Relaxed crystal structures

HfTeO4 (Pca21), relaxed in r2SCAN+D4:
{"group": "Pca2_1", "cell": {"a": 5.188, "b": 11.418, "c": 5.179}, "sites": [["Hf", "4a", 0.042, 0.3981, 0.25], ["Te", "4a", 0.5587, 0.1542, 0.2416], ["O", "4a", 0.2632, 0.517, 0.494], ["O", "4a", 0.3471, 0.3046, 0.0772], ["O", "4a", 0.8339, 0.2554, 0.123], ["O", "4a", 0.6423, 0.0702, 0.9277]]}

Hf2TeO6 (P21/c), relaxed in r2SCAN+D4:
{"group": "P2_1/c", "cell": {"a": 17.249, "b": 5.175, "c": 5.226, "beta": 106.95}, "sites": [["Hf", "4e", 0.0847, 0.0431, 0.244], ["Hf", "4e", 0.2225, 0.9557, 0.8903], ["Te", "4e", 0.3923, 0.4395, 1.0577], ["O", "4e", 0.022, 0.3423, 0.3446], ["O", "4e", 0.1384, 0.761, 0.5464], ["O", "4e", 0.1681, 0.2429, 0.5869], ["O", "4e", 0.2857, 0.6518, 0.784], ["O", "4e", 0.3242, 0.1616, 0.8768], ["O", "4e", 0.4517, 0.3498, 0.8052]]}

Zr2TeO6 (P21/c), relaxed in r2SCAN+D4:
{"group": "P2_1/c", "cell": {"a": 17.346, "b": 5.215, "c": 5.246, "beta": 107.13}, "sites": [["Zr", "4e", 0.085, 0.0431, 0.247], ["Zr", "4e", 0.2235, 0.9555, 0.8926], ["Te", "4e", 0.3931, 0.4374, 0.0584], ["O", "4e", 0.0221, 0.3444, 0.3432], ["O", "4e", 0.1395, 0.7607, 0.5494], ["O", "4e", 0.1682, 0.2432, 0.5899], ["O", "4e", 0.2872, 0.6521, 0.7877], ["O", "4e", 0.325, 0.1634, 0.8749], ["O", "4e", 0.4521, 0.3498, 0.8059]]}
